Relaxed structures: amorphous As24S63.1Se12.9

A learned potential made each cell by melting and quenching, and set its density. DFT then relaxed only the atoms.

A cell of the glass (As20S51Se10), relaxed in r2SCAN-D3:
81
Lattice="13.1294 0 0 0 13.1294 0 0 0 13.1294" pbc="T T T"
S 2.127 10.14 0.055
S 4.055 10.891 0.052
S 8.846 11.166 0.55
S 6.103 5.911 0.694
S 11.768 7.013 0.651
As 11.742 12.855 1.134
Se 12.351 9.026 1.347
Se 0.2 2.977 1.549
Se 6.962 10.386 1.476
S 10.192 1.281 1.673
S 10.145 6.397 1.712
S 6.26 0.713 1.753
As 5.51 2.78 2.334
S 1.412 6.492 2.386
S 7.032 5.701 2.496
S 7.511 3.707 2.831
As 0.939 8.607 3.013
As 11.742 2.039 3.148
S 10.797 5.078 3.171
S 3.219 12.463 3.197
S 12.605 13.048 3.204
S 2.998 1.351 3.568
S 7.338 10.784 3.587
As 3.123 5.843 3.699
S 4.251 7.789 4.004
As 7.934 8.713 4.288
S 4.76 2.09 4.354
S 2.169 11.491 4.666
S 12.795 8.066 4.851
As 9.637 5.779 5.076
S 11.672 9.807 5.095
S 9.281 12.914 5.117
S 7.441 0.722 5.213
S 2.219 3.583 5.563
S 9.127 3.666 5.688
S 6.098 5.414 5.804
S 2.257 5.658 5.828
Se 9.747 9.168 5.932
S 3.572 10.654 5.905
As 4.928 7.386 6.139
S 0.365 2.931 6.177
S 6.716 8.817 6.186
S 10.458 0.636 6.56
S 11.104 5.953 6.786
As 6.711 12.556 6.955
As 10.722 3.761 7.292
S 4.775 0.506 7.38
S 0.689 1.569 7.672
S 5.989 4.655 7.679
As 3.369 11.899 7.799
S 0.735 9.514 8.102
Se 9.734 12.867 8.471
S 7.69 0.596 8.659
S 4.598 10.2 8.692
Se 6.779 6.472 8.851
S 0.54 7.67 8.884
As 12.125 10.811 8.882
S 2.9 3.766 9.031
S 9.408 3.902 9.132
S 10.797 9.096 9.527
As 1.105 2.583 9.718
S 12.799 4.317 9.745
S 7.525 9.478 9.762
As 4.415 2.806 10.385
As 11.034 2.999 10.424
As 5.925 10.983 10.358
S 3.686 0.599 10.564
As 9.372 10.494 10.593
S 5.879 5.959 10.776
As 1.749 10.219 10.935
S 12.978 11.476 10.912
Se 1.154 7.895 11.079
S 5.226 9.611 12.068
As 7.708 5.894 12.168
S 10.566 4.148 12.318
Se 3.333 3.241 12.496
Se 8.443 3.616 12.481
S 9.707 9.614 12.67
S 6.025 0.816 12.844
As 3.713 0.863 12.815
Se 0.159 1.224 13.101

A cell of the glass (As18S49Se10), relaxed in r2SCAN-D3:
77
Lattice="12.9176 0 0 0 12.9176 0 0 0 12.9176" pbc="T T T"
S 1.567 10.124 0.44
As 2.11 3.235 0.739
S 10.857 4.631 0.94
S 5.864 12.147 0.918
S 7.84 8.423 1.144
S 2.081 5.409 1.355
As 3.634 9.651 1.435
S 7.363 2.476 1.493
Se 12.015 0.614 1.637
Se 7.863 11.872 1.789
S 0.135 9.841 1.917
As 1.508 0.5 2.123
S 10.663 6.246 2.236
S 4.414 11.629 2.281
S 6.063 3.484 2.74
S 0.967 8.191 2.79
S 2.076 2.562 2.894
As 8.394 1.057 2.958
S 8.817 6.098 3.052
S 2.738 9.019 3.443
S 5.191 1.896 3.671
S 10.475 10.704 4.017
S 1.152 12.426 4.128
As 8.653 9.386 4.349
S 6.888 1.169 4.625
Se 8.932 4.575 4.725
S 6.014 6.51 4.669
As 1.753 5.514 4.785
Se 12.375 4.661 5.013
Se 3.113 12.376 5.149
S 7.161 10.644 5.592
S 11.43 8.154 5.765
Se 11.793 10.325 5.782
S 10.894 1.736 5.86
As 4.935 8.051 5.936
S 3.01 4.216 6.125
S 9.45 8.218 6.204
As 7.423 5.674 6.273
As 12.878 2.821 6.407
S 1.722 7.188 6.353
S 6.43 3.696 6.832
S 6.629 9.22 6.954
S 2.678 0.4 7.115
S 10.483 0.68 7.59
S 1.047 12.229 7.726
As 2.83 5.829 7.774
S 4.822 6.936 7.889
S 1.658 10.281 7.922
S 8.636 1.166 8.223
S 12.456 3.821 8.423
Se 6.689 3.671 9
S 10.013 6.294 9.051
S 8.765 2.98 9.296
S 5.059 10.337 9.408
As 10.2 8.48 9.547
S 6.496 11.75 9.454
As 0.442 2.147 9.635
S 2.504 3.145 9.851
S 1.814 7.866 9.931
S 7.976 8.688 10.182
As 1.487 10.114 10.173
S 9.946 11.456 10.377
As 11.27 5.858 10.905
S 4.449 5.881 10.956
Se 3.596 10.94 11.038
Se 3.522 1.634 11.107
As 7.896 10.766 11.084
S 10.096 0.328 11.397
S 11.281 8.066 11.478
S 12.371 2.56 11.619
As 2.992 7.4 11.801
As 12.258 0.356 12.159
S 9.632 5.017 12.254
S 1.255 6.14 12.55
As 6.514 8.208 12.504
Se 5.897 5.889 12.621
S 4.204 2.745 12.899

A cell of the glass (As20S52Se11), relaxed in r2SCAN-D3:
83
Lattice="13.2441 0 0 0 13.2441 0 0 0 13.2441" pbc="T T T"
Se 1.53 5.664 0.022
As 2.856 0.919 0.077
Se 11.358 7.914 0.109
As 1.495 10.843 0.111
S 3.455 12.023 0.103
S 10.835 4.435 0.324
As 10.535 10.177 0.305
As 10.707 0.946 0.749
S 6.331 6.056 0.953
S 0.152 2.415 1.233
S 8.546 9.811 1.255
S 1.011 0.571 1.389
As 2.753 4.19 1.441
S 9.235 4.004 1.498
Se 6.271 1.634 1.628
S 4.545 6.816 1.571
S 2.147 9.852 2.086
S 11.016 7.368 2.217
S 11.682 10.795 2.162
S 0.91 8.264 2.267
S 9.947 2.293 2.453
S 0.955 3.615 2.694
As 7.632 13.214 2.761
S 3.774 5.538 2.992
S 6.038 11.652 3.223
As 12.21 8.925 3.322
Se 2.403 12.608 4.15
S 6.784 8.451 4.367
S 7.464 0.705 4.918
As 3.079 8.016 5.024
S 6.064 6.707 5.139
S 8.939 10.93 5.203
S 9.352 4.192 5.382
As 6.795 11.827 5.35
As 0.736 0.568 5.463
S 1.723 4.791 5.583
S 1.205 6.744 5.567
S 3.509 11.362 5.589
As 8.654 8.779 5.676
S 12.307 12.323 5.811
S 10.455 5.772 6.114
S 2.335 9.828 6.246
S 4.588 7.183 6.51
Se 7.581 3.87 6.634
Se 12.346 8.912 7.063
S 3.585 1.143 7.153
S 10.1 1.396 7.341
S 1.734 0.458 7.532
S 1.779 4.103 7.574
S 11.748 5.15 7.569
S 7.718 8.997 7.768
As 12.695 11.204 7.763
Se 3.703 3.267 8.046
S 6.676 1.318 8.332
As 8.073 6.891 8.449
As 8.555 2.609 8.485
S 10.614 11.227 8.64
S 11.559 1.368 8.789
Se 2.004 7.741 8.833
S 13.091 8.128 8.991
S 10.697 5.244 9.378
S 4.867 9.393 9.481
S 10.051 7.166 9.631
As 2.667 9.849 9.792
S 6.858 0.057 9.938
As 10.534 12.988 10.018
S 6.544 6.794 10.194
S 0.811 12.668 10.67
S 7.503 5.096 11.006
S 7.879 10.209 10.993
Se 1.796 1.33 11.149
As 5.665 10.613 11.267
S 4.131 4.124 11.535
S 2.993 5.767 11.524
S 12.206 12.527 11.545
S 5.91 0.792 11.599
Se 2.245 8.994 12.02
Se 10.854 2.665 12.241
As 6.165 4.346 12.627
As 7.738 8.635 12.689
As 7.597 1.76 12.846
S 5.557 9.137 13.002
S 8.909 13.146 13.102

A cell of the glass (As20S52Se11), relaxed in r2SCAN-D3:
83
Lattice="13.2441 0 0 0 13.2441 0 0 0 13.2441" pbc="T T T"
S 12.14 8.29 0.472
Se 11.134 6.237 0.612
S 0.891 8.075 0.715
S 8.587 0.764 0.997
S 6.72 8.85 1.149
Se 7.875 10.73 1.271
S 4.151 5.113 1.369
Se 2.334 3.852 1.514
As 7.56 2.474 2.073
S 7.835 7.397 2.061
As 11.645 11.523 2.144
S 4.017 12.043 2.106
S 0.674 11.268 2.219
Se 4.334 0.962 2.465
S 11.874 0.481 2.623
S 0.833 4.888 2.829
As 0.842 0.153 3.02
S 6.308 1.124 3.44
S 9.259 2.65 3.603
S 3.946 8.755 3.994
Se 9.211 4.759 4.231
Se 7.997 7.95 4.195
S 0.42 3.507 4.269
S 6.024 4.993 4.271
S 10.129 8.549 4.252
Se 8.776 12.121 4.374
S 0.189 8.45 4.492
S 5.185 10.279 4.572
S 4.215 5.239 5.197
As 2.14 9.468 5.242
As 3.506 3.104 5.331
As 10.399 10.541 5.311
As 0.532 12.603 5.421
S 13.038 6.9 5.776
S 2.67 13.111 5.848
As 7.498 4.511 5.935
S 1.48 3.863 6.007
As 7.885 13.195 6.291
S 12.792 1.089 6.507
S 5.524 9.93 6.593
S 7.391 6.6 6.913
S 2.628 8.084 6.949
S 8.946 9.889 6.95
S 9.469 1.362 7.11
S 4.405 2.428 7.347
As 11.108 13.073 7.31
S 4.975 11.69 7.544
S 2.979 11.982 7.608
Se 11.092 4.711 7.837
As 0.612 7.614 7.773
S 12.929 9.678 7.774
S 8.496 11.613 7.888
As 10.244 6.948 8.531
S 4.382 3.953 8.675
S 6.893 6.178 8.837
S 2.456 4.091 9.488
S 11.492 13.216 9.59
S 0.114 12.404 9.662
S 11.086 3.814 9.83
S 7.719 2.796 9.991
S 8.653 6.439 10.008
As 12.792 10.219 10.01
S 1.927 2.227 10.122
S 11.503 7.201 10.401
S 4.781 0.529 10.548
As 12.658 5.224 10.562
S 8.441 1.067 10.807
S 1.638 9.794 10.824
S 8.533 10.907 10.969
Se 6.369 10.676 11.132
S 6.96 3.643 11.674
As 3.424 1.801 11.813
As 1.514 7.733 11.774
As 5.751 12.721 12.293
Se 3.838 7.854 12.401
As 9.726 1.866 12.596
S 2.152 0.095 12.697
S 8.781 3.927 12.651
S 4.295 5.703 12.665
S 12.565 4.946 12.88
As 9.46 9.996 12.868
Se 11.139 11.739 13
As 3.593 11.69 13.142

A cell of the glass (As18S49Se10), relaxed in r2SCAN-D3:
77
Lattice="12.9176 0 0 0 12.9176 0 0 0 12.9176" pbc="T T T"
S 8.944 5.074 0.067
S 11.547 2.487 0.177
Se 3.749 6.742 0.275
Se 11.736 9.807 0.252
S 6.304 2.552 0.479
As 11.079 11.948 1.108
S 4.557 3.326 1.232
S 8.497 8.073 1.446
S 9.007 6.108 1.815
Se 5.047 5.336 1.906
S 9.192 1.41 2.152
As 10.458 8.97 2.157
S 1.266 1.67 2.516
As 6.985 1.728 2.505
S 9.55 10.996 2.526
S 3.845 12.443 2.598
S 0.611 11.423 3.235
Se 11.657 3.783 3.377
S 12.399 1.749 3.642
Se 2.086 5.437 3.56
S 7.182 3.636 3.792
As 2.117 0.15 3.931
S 4.915 11.383 4
As 3.761 9.42 4.058
S 12.138 6.903 4.221
S 5.64 8.108 4.219
As 3.642 3.875 4.555
As 0.176 4.978 4.933
S 0.014 10.398 4.901
Se 7.912 2.372 5.433
S 9.385 8.229 5.445
S 5.814 1.515 5.846
S 4.666 5.194 6.144
S 2.339 2.949 6.183
As 11.435 7.669 6.232
S 6.191 8.085 6.194
S 12.017 11.706 6.172
S 3.204 9.361 6.323
As 9.024 10.263 6.342
S 6.735 9.982 6.656
Se 3.046 11.438 6.946
S 10.478 5.84 7.191
S 1.855 6.383 7.288
As 3.134 4.513 7.648
S 5.766 0.812 7.722
As 0.802 11.954 7.728
Se 9.509 0.739 7.787
S 12.011 4.89 8.275
S 1.056 0.936 8.509
S 9.588 10.26 8.605
S 8.438 11.928 8.736
S 0.47 6.272 8.833
As 5.836 2.761 8.919
S 0.103 10.292 9.116
S 9.341 2.404 9.329
S 5.346 7.219 9.475
As 4.715 9.453 9.627
S 8.554 6.496 9.686
S 2.694 8.513 10.147
S 7.579 2.138 10.284
As 3.772 0.08 10.539
S 4.353 2.283 10.524
S 1.499 10.114 10.587
S 10.112 7.347 10.668
S 0.881 3.291 10.798
Se 6.726 6.562 11.039
As 12.332 1.623 11.149
S 5.733 12.12 11.395
As 10.792 5.353 11.58
S 5.167 10.175 11.742
S 3.025 5.288 11.805
S 0.702 12.796 12.03
S 9.826 12.528 12.18
S 2.582 0.477 12.481
As 9.403 1.733 12.834
As 1.179 4.312 12.8
Se 12.583 6.265 12.845

A cell of the glass (As20S51Se10), relaxed in r2SCAN-D3:
81
Lattice="13.1294 0 0 0 13.1294 0 0 0 13.1294" pbc="T T T"
S 11.769 3.282 0.215
S 2.871 7.483 0.199
S 0.594 9.885 0.162
Se 10.458 9.909 0.296
S 2.976 12.346 0.262
Se 4.944 2.59 0.477
S 7.297 11.481 0.472
As 7.231 1.734 0.634
As 8.008 6.282 0.642
As 9.483 12.061 0.656
S 11.723 1.721 1.527
As 10.968 4.952 1.598
S 4.897 4.377 1.696
S 1.092 3.816 2.309
S 8.984 4.068 2.3
S 8.108 7.981 2.304
S 0.331 7.943 2.71
S 9.087 11.992 2.921
S 9.979 8.061 3.082
S 4.495 11.674 3.261
As 13.024 2.182 3.386
S 0.425 11.177 3.452
S 1.448 9.486 3.675
S 1.682 5.061 3.821
S 3.7 1.912 3.911
Se 5 3.671 3.855
As 6.148 10.302 3.871
As 5.489 0.497 3.988
S 10.671 12.79 3.965
As 9.547 2.831 4.124
S 0.155 6.457 4.072
S 4.747 8.576 4.409
S 11.633 3.517 4.643
As 6.219 6.935 5.033
Se 11.925 11.367 5.045
As 9.643 6.924 5.072
S 8.386 4.128 5.632
S 7.926 8.161 5.89
Se 6.828 11.545 5.956
S 5.258 13.052 6.159
S 7.218 2.603 6.413
S 11.23 7.942 6.375
Se 1.686 0.371 6.522
As 3.132 6.545 6.673
As 3.196 10.398 6.944
Se 12.38 6.226 7.024
S 5.351 6.511 7.111
S 1.185 11.389 7.174
S 13.101 1.481 7.309
Se 2.174 8.431 7.897
S 2.557 5.009 8.227
As 9.259 10.578 8.295
As 7.532 3.271 8.58
As 5.933 9.817 8.598
S 4.227 11.277 8.799
S 10.665 11.965 8.928
S 0.464 2.332 9.119
S 9.605 2.489 9.065
S 11.566 5.788 9.181
S 9.781 6.535 9.321
S 6.514 1.461 9.493
S 7.493 10.955 9.743
S 9.985 8.696 10.009
As 3.148 6.023 10.207
Se 12.136 8.847 10.235
S 5.004 8.581 10.283
As 8.515 1.125 10.545
As 6.55 6.991 10.478
S 1.554 12.747 10.453
S 13.115 0.957 10.568
S 5.2 5.163 10.716
S 2.008 4.602 11.569
S 3.074 0.311 11.655
As 12.137 10.682 11.903
As 2.339 9.27 11.998
S 8.385 2.792 12.162
S 7.022 7.86 12.532
S 6.564 13.057 12.503
Se 1.121 6.272 12.738
S 3.959 10.618 12.97
S 10.174 6.306 13.09
